Relaxed structures: Ge0.875Sn0.125/Si0.65625Ge0.34375 on Si0.5Ge0.5(001)

Each layer is strained to the substrate's lattice, and an alloy is one quasirandom cell.

A superlattice of the two layers (Ge62Si29Sn5), relaxed in r2SCAN:
96
Lattice="7.8362 0 0 0 7.8362 0 0 0 34.2199" pbc="T T T"
Ge 3.926 3.911 0.744
Ge 7.828 3.964 0.748
Ge 3.93 7.834 0.778
Ge 7.827 7.778 0.783
Ge 1.953 3.949 2.159
Ge 5.884 3.928 2.213
Ge 1.955 7.798 2.21
Ge 5.885 7.816 2.241
Ge 1.88 1.982 3.538
Ge 5.964 1.96 3.637
Ge 1.984 5.844 3.672
Ge 5.859 5.865 3.709
Ge 0.054 1.981 5.107
Sn 3.873 1.977 5.125
Ge 0.023 5.851 5.101
Ge 3.901 5.84 5.181
Ge 0.103 7.824 6.5
Ge 0.03 3.929 6.596
Ge 3.793 7.758 6.635
Ge 3.905 3.973 6.734
Sn 5.907 0.053 8.047
Ge 5.926 3.9 8.066
Ge 1.926 3.952 8.147
Ge 1.906 7.794 8.134
Ge 1.879 1.956 9.534
Ge 5.979 2.061 9.609
Ge 1.936 5.873 9.662
Sn 5.872 5.813 9.758
Ge 0.031 1.986 11.116
Sn 3.909 1.983 11.122
Ge 0.106 5.864 11.222
Ge 3.792 5.859 11.249
Ge 0.026 0.013 12.582
Ge 0.045 3.917 12.631
Ge 3.893 7.783 12.701
Ge 3.873 3.975 12.753
Ge 1.919 0.003 14.111
Ge 5.917 3.958 14.087
Ge 5.917 7.802 14.051
Ge 1.916 3.927 14.166
Ge 5.965 1.946 15.451
Ge 1.87 1.952 15.536
Ge 1.927 5.895 15.591
Ge 5.909 5.898 15.579
Sn 3.941 1.937 17.022
Ge 7.814 1.926 17.023
Ge 3.917 5.912 17.006
Ge 0.001 5.912 17.065
Si 0.019 0.009 18.468
Ge 7.805 3.911 18.46
Ge 3.951 4.017 18.516
Si 3.895 7.743 18.515
Si 1.956 0.002 19.847
Ge 5.88 7.81 19.84
Ge 1.951 3.913 19.891
Si 5.886 3.945 19.888
Si 1.994 1.923 21.227
Ge 5.84 1.975 21.24
Ge 1.942 5.914 21.293
Ge 5.894 5.862 21.307
Ge 0.033 1.928 22.608
Si 3.886 1.954 22.638
Si 0.003 5.905 22.681
Si 3.915 5.88 22.671
Si 3.913 0.007 23.995
Ge 0.013 3.93 24.022
Si 3.905 3.909 23.998
Si 0.005 7.824 24.019
Si 5.875 0.024 25.324
Si 1.987 3.92 25.385
Si 5.851 3.894 25.357
Si 1.961 7.832 25.353
Si 5.896 1.944 26.688
Si 1.941 1.951 26.688
Si 1.966 5.883 26.713
Ge 5.87 5.892 26.714
Si 0.003 1.933 28.04
Ge 3.917 1.926 28.049
Si 0.031 5.899 28.071
Si 3.887 5.906 28.079
Si 0.037 0.007 29.416
Ge 3.935 3.936 29.439
Ge 7.822 3.907 29.423
Si 3.884 7.817 29.442
Si 1.96 0.022 30.809
Si 5.877 3.918 30.818
Ge 5.88 7.829 30.764
Ge 1.962 3.888 30.86
Si 1.983 1.917 32.219
Ge 5.854 1.967 32.195
Ge 1.963 5.912 32.226
Ge 5.875 5.861 32.204
Ge 0.02 1.942 33.599
Si 3.902 1.942 33.588
Si 3.929 5.884 33.604
Si 7.827 5.884 33.574
